Relaxed point defects in NaGaMg2Te4 (C2/m)

Each is one defect in a periodic cell, named by the atoms that it adds and removes. Nearby atoms may have rearranged, and its site needn't be the most stable one. Unless it was free, the lattice is the bulk crystal's, which may come from another functional.

Te in place of one Na atom (Ga6Mg12Na5Te25, charge +2, atomic moments summing to 0.6 μB), relaxed in r2SCAN+rVV10:
48
Lattice="-7.4916 -4.5028 7.5137 -0.1682 -9.0056 -7.7548 7.8279 -4.5028 7.9959" pbc="T T T"
Ga -2.663 -8.976 -3.144
Mg 1.169 -6.664 -2.618
Mg 1.171 -11.318 -2.531
Te -1.58 -6.685 -2.43
Te -1.65 -11.28 -2.235
Te 2.515 -8.965 -1.983
Te -3.824 -11.257 -0.126
Na -3.633 -6.892 -0.092
Na 3.833 -11.253 0.118
Na 3.66 -6.732 0.184
Te -2.458 -4.565 1.609
Te -2.566 -13.391 1.691
Te 5.084 -8.994 1.845
Te -6.004 -11.227 1.979
Te 5.149 -13.545 2.214
Te -2.454 -9.02 2.193
Te 1.589 -6.855 2.43
Te 1.584 -2.312 2.419
Te 1.713 -11.445 2.603
Mg -1.165 -2.336 2.605
Mg 6.495 -11.191 2.759
Ga -4.991 -13.53 2.892
Mg -1.039 -11.282 2.897
Mg -1.128 -6.67 2.881
Ga 2.781 -9.086 3.221
Mg -6.359 -6.833 4.627
Ga 5.054 -4.417 4.771
Mg 1.211 -15.729 4.855
Ga -2.553 -8.978 4.871
Te -1.542 -15.565 5.146
Mg 1.344 -6.782 5.24
Te -5.035 -4.484 5.317
Mg 1.243 -11.142 5.391
Te 6.244 -6.648 5.564
Te -1.488 -11.272 5.669
Te -1.419 -6.714 5.677
Te 2.86 -9.011 5.892
Te -5.028 -8.939 5.895
Te 2.742 -13.622 6.058
Te 2.75 -4.505 6.143
Na -3.853 -6.613 7.597
Na 4.171 -6.769 7.807
Te -2.521 -8.993 9.614
Te 1.759 -11.288 9.826
Te 1.828 -6.736 9.836
Mg -0.901 -6.866 10.113
Mg -1.003 -11.222 10.265
Ga 2.897 -9.027 10.635

Mg in place of one Te atom (Ga6Mg13Na6Te23, charge -1, atomic moments summing to 0.3 μB), relaxed in r2SCAN+rVV10:
48
Lattice="-7.4916 -4.5028 7.5137 -0.1682 -9.0056 -7.7548 7.8279 -4.5028 7.9959" pbc="T T T"
Ga -2.783 -9.004 -3.026
Mg 1.169 -11.206 -2.779
Mg 1.157 -6.848 -2.847
Te -1.591 -6.789 -2.23
Te -1.593 -11.255 -2.143
Te 2.62 -9.012 -2.111
Na -3.914 -11.081 0.033
Na 3.819 -11.062 0.02
Na 3.763 -6.936 0.024
Mg -1.486 -13.528 0.485
Te -2.537 -4.521 1.739
Te -6.207 -11.188 1.931
Te 5.156 -8.961 1.948
Te -2.553 -8.894 2.013
Te 1.632 -11.154 2.211
Te 1.443 -2.372 2.24
Te 5.023 -13.523 2.314
Mg -1.135 -11.252 2.421
Te 1.626 -6.651 2.373
Ga -4.454 -13.531 2.455
Mg -1.2 -2.286 2.747
Mg -1.11 -6.673 2.773
Mg 6.464 -11.235 2.936
Ga 2.74 -8.937 3.1
Ga -2.618 -9.041 4.665
Ga 5.07 -4.471 4.949
Mg 1.278 -11.259 4.983
Mg -6.346 -6.783 5
Mg 1.285 -15.781 5.135
Mg 1.322 -6.687 5.156
Te -1.478 -15.661 5.328
Te -1.484 -11.348 5.265
Te -1.443 -6.784 5.619
Te -4.919 -4.509 5.685
Te 2.684 -9.004 5.792
Te 6.215 -6.702 5.839
Te -4.999 -9.098 5.864
Te 2.619 -13.48 6.106
Te 2.667 -4.444 6.171
Na -3.774 -6.999 7.83
Na 3.94 -11.2 7.892
Na 3.967 -6.744 7.947
Te -2.403 -9.099 9.802
Te 1.796 -6.86 10.102
Te 1.805 -11.334 10.197
Mg -0.975 -6.753 10.244
Mg -0.938 -11.311 10.552
Ga 2.929 -9.07 10.97
